Relaxed surfaces of KZnScS3 (Cmcm)

Miller indices refer to the conventional cell with roughly a = 3.8 Å, b = 14.2 Å, c = 10.1 Å. A slab's termination, or an adsorbate's site, needn't be the most stable one. Unless it was free, the lattice is the bulk crystal's, which may come from another functional.

A (130) slab (8 K, 24 S, 8 Sc and 8 Zn atoms), relaxed in r2SCAN:
48
Lattice="9.0997 0 0 0 10.0731 0 0 0 26.7711" pbc="T T F"
Zn 5.973 2.518 8.171
K 0.458 2.518 8.289
S 6.774 0.498 8.441
S 6.774 4.538 8.441
S 3.678 2.518 8.468
Sc 4.46 5.048 9.245
K 8.234 7.555 9.201
Sc 4.46 10.061 9.245
S 4.957 7.555 9.331
S 1.901 5.517 9.355
S 1.901 9.593 9.355
Zn 2.712 7.555 9.971
Zn 3.527 2.518 10.808
K 7.183 2.518 11.322
S 1.261 2.518 11.399
S 4.46 0.58 11.641
S 4.46 4.456 11.641
Sc 1.882 5.058 11.913
Sc 1.882 10.052 11.913
S 8.497 5.577 12.297
S 8.497 9.532 12.297
S 2.561 7.555 12.395
K 5.811 7.555 12.432
Zn 0.283 7.555 13.005
Zn 1.135 2.518 13.767
K 4.706 2.518 14.339
S 7.956 2.518 14.376
S 2.02 0.541 14.474
S 2.02 4.496 14.474
Sc 8.635 0.021 14.858
Sc 8.635 5.015 14.858
S 6.057 5.617 15.13
S 6.057 9.493 15.13
S 0.156 7.555 15.373
K 3.334 7.555 15.449
Zn 6.99 7.555 15.963
Zn 7.805 2.518 16.8
S 8.616 0.48 17.416
S 5.56 2.518 17.44
S 8.616 4.556 17.416
Sc 6.057 0.012 17.526
Sc 6.057 5.025 17.526
K 2.284 2.518 17.57
S 3.743 5.535 18.331
S 6.84 7.555 18.303
S 3.743 9.575 18.331
K 0.96 7.555 18.483
Zn 4.545 7.555 18.6

A (010) slab (4 K, 12 S, 4 Sc and 4 Zn atoms), relaxed in r2SCAN:
24
Lattice="3.8136 0 0 0 10.0731 0 0 0 29.8733" pbc="T T F"
K 0 2.518 8.227
S 1.907 0.591 9.719
S 1.907 4.446 9.719
S 0 7.555 10.493
Zn 1.907 2.518 10.989
Sc 0 5.094 11.402
Sc 0 10.015 11.402
Zn 1.907 7.555 11.853
S 0 2.518 12.32
S 1.907 5.602 13.071
S 1.907 9.508 13.071
K 1.907 2.518 14.892
K 0 7.555 14.982
S 0 0.566 16.802
S 0 4.471 16.802
S 1.907 7.555 17.554
Zn 0 2.518 18.021
Sc 1.907 0.058 18.472
Sc 1.907 4.979 18.472
Zn 0 7.555 18.885
S 1.907 2.518 19.38
S 0 5.627 20.154
S 0 9.483 20.154
K 1.907 7.555 21.646

A (011) slab (6 K, 18 S, 6 Sc and 6 Zn atoms), relaxed in r2SCAN:
36
Lattice="3.8136 0 0 0 17.3721 0 0 0 28.4719" pbc="T T F"
Zn 0 0.979 8.01
S 1.907 2.091 8.408
S 0 16.225 8.699
S 1.907 6.939 9.596
K 0 4.165 10.098
Sc 1.907 17.255 10.095
Sc 0 8.65 10.263
S 1.907 10.284 10.341
K 0 12.774 10.452
S 0 0.972 11.542
S 1.907 15.091 11.674
Zn 1.907 6.729 11.852
Zn 0 16.251 12.446
S 0 7.875 12.715
S 1.907 4.652 12.799
S 0 12.67 13.741
Sc 0 5.691 14.236
K 1.907 9.97 14.215
Sc 1.907 14.377 14.236
K 1.907 1.411 14.257
S 0 16.083 14.731
S 1.907 6.729 15.673
S 0 3.506 15.757
Zn 0 12.502 16.026
Zn 1.907 4.652 16.619
S 1.907 13.662 16.798
S 0 10.409 16.93
K 0 15.979 18.02
S 1.907 1.097 18.131
Sc 0 2.731 18.209
K 0 7.216 18.374
Sc 1.907 11.498 18.377
S 1.907 4.443 18.876
S 0 12.528 19.773
S 1.907 9.29 20.064
Zn 0 10.402 20.462

A (110) slab (6 K, 18 S, 6 Sc and 6 Zn atoms), relaxed in r2SCAN:
36
Lattice="7.3292 0 0 0 10.0731 0 0 0 26.337" pbc="T T F"
S 1.044 0.437 8.037
Zn 0.363 2.518 8.041
S 1.044 4.599 8.037
K 2.549 7.555 8.277
S 5.676 2.518 9.302
S 7.068 7.555 9.589
Sc 6.614 0.013 9.704
Sc 6.614 5.024 9.704
K 2.734 2.518 10.291
S 4.294 5.545 10.821
S 4.294 9.565 10.821
Zn 5.335 7.555 11.129
Zn 6.416 2.518 11.515
S 0.249 0.569 11.92
S 0.249 4.468 11.92
K 1.804 7.555 12.107
S 4.557 2.518 12.954
Sc 5.345 0 13.169
Sc 5.345 5.037 13.169
S 6.133 7.555 13.383
K 1.556 2.518 14.23
S 3.112 5.606 14.417
S 3.112 9.504 14.417
Zn 4.273 7.555 14.822
Zn 5.355 2.518 15.208
S 6.395 0.508 15.516
S 6.395 4.528 15.516
K 0.627 7.555 16.046
Sc 4.076 5.049 16.633
Sc 4.076 10.06 16.633
S 3.622 2.518 16.748
S 5.013 7.555 17.035
K 0.812 2.518 18.06
S 2.316 5.474 18.3
Zn 2.997 7.555 18.296
S 2.316 9.636 18.3

A (010) slab (8 K, 24 S, 8 Sc and 8 Zn atoms), relaxed in r2SCAN:
48
Lattice="7.6273 0 0 0 10.0731 0 0 0 29.8733" pbc="T T F"
K 0.048 2.518 8.153
K 5.705 7.555 8.343
S 1.901 0.528 9.722
S 5.738 0.513 9.682
S 1.901 4.509 9.722
S 5.738 4.523 9.682
S 0.019 7.555 10.595
S 3.793 7.555 10.589
Zn 1.957 2.518 10.831
Zn 5.676 2.518 10.801
Sc 0.014 5.043 11.423
Sc 3.804 5.049 11.399
Sc 0.014 10.066 11.423
Sc 3.804 10.06 11.399
Zn 1.907 7.555 11.978
Zn 5.72 7.555 11.974
S 3.832 2.518 12.238
S 7.614 2.518 12.205
S 1.918 5.577 13.117
S 5.714 5.571 13.103
S 1.918 9.533 13.117
S 5.714 9.538 13.103
K 1.896 2.518 14.816
K 5.735 2.518 14.826
K 7.613 7.555 15.048
K 3.824 7.555 15.057
S 0.007 0.535 16.77
S 3.802 0.54 16.757
S 0.007 4.502 16.77
S 3.802 4.496 16.757
S 1.889 7.555 17.635
S 5.734 7.555 17.668
Zn 0 2.518 17.9
Zn 3.814 2.518 17.895
Sc 1.917 0.013 18.474
Sc 5.707 0.007 18.45
Sc 1.917 5.024 18.474
Sc 5.707 5.03 18.45
Zn 3.763 7.555 19.042
Zn 0.045 7.555 19.073
S 1.928 2.518 19.284
S 5.702 2.518 19.278
S 7.61 5.55 20.192
S 3.819 5.564 20.151
S 3.819 9.545 20.151
S 7.61 9.56 20.192
K 0.015 2.518 21.531
K 5.672 7.555 21.72
